Computed properties of Ac2SH4 (R-3m)

The starting structure is a guess, made by putting other elements into another crystal's structure, and relaxing or resizing it with learned potentials.

How was it computed?
HSE06: hybrid DFT (VASP), gave the structure
r2SCAN: meta-GGA DFT (VASP), relaxed for itself
SevenNet-0: machine-learned potential, relaxed for itself

Computing times, on virtual CPUs of a shared Intel Xeon server
Method | k-points | One run
HSE06 (VASP) | 3×3×3 | 3 min on 1 CPU
r2SCAN (VASP) | 8×8×8 | 3.8 min on 1 CPU
mBJ (VASP) | 8×8×8 | 2.5 min on 1 CPU
TM (VASP) | 8×8×8 | 2 min on 4 CPUs
DSH (VASP) | 4×4×4 | 3.4 min on 6 CPUs
SevenNet-0 | n/a | under 1 s on 1 CPU
One run is the wall time to compute the 7-atom cell from scratch, at fixed geometry with those k-points, plus any analysis of its bands, orbitals and charges, which differs between methods. One run of DSH (VASP) leaves out the run for its permittivity. Semilocal runs correct the energies, forces and stresses of HSE06 (VASP) for a coarse k-mesh, and a single run's time leaves them out.

Spin-orbit coupling is left out of the properties listed below, though the crystal holds Ac. The formation energy's elemental references include the S8 molecule. The HSE06 k-mesh is coarse, which can put its gap about 0.1 eV off.

Where are the atoms?
The crystal is trigonal (R-3m). Its primitive cell in extended XYZ format, in Å:
7
Lattice="-2.0904 3.6207 0 2.0904 3.6207 0 2.0904 -1.2069 -7.5927" pbc="T T T"
H 0 2.414 -4.505
H 2.09 3.621 -3.087
H 2.09 1.207 -5.391
H 0 4.828 -2.202
S 0 0 0
Ac 0 2.414 -1.983
Ac 2.09 3.621 -5.61

What does the calculation predict?
Property | HSE06 | r2SCAN | SevenNet-0
Band gap (eV) | 3.53 | 3.14 | n/a
Formation energy (eV/atom) | −1.139 | −1.194 | −1.064
Volume per atom (Å³) | 16.42 | 16.62 | 16.88
Bulk modulus (GPa) | 68 | 68 | 73
Harmonic-mean hole mass (m_e) | n/a | 0.44 | n/a

In HSE06 the gap is direct; the valence edge is mainly H s and Ac f; the conduction edge is mainly Ac d and Ac f.

What is known of its stability?
At 0 K, PBEsol in the program VASP finds no imaginary vibration at the zone centre.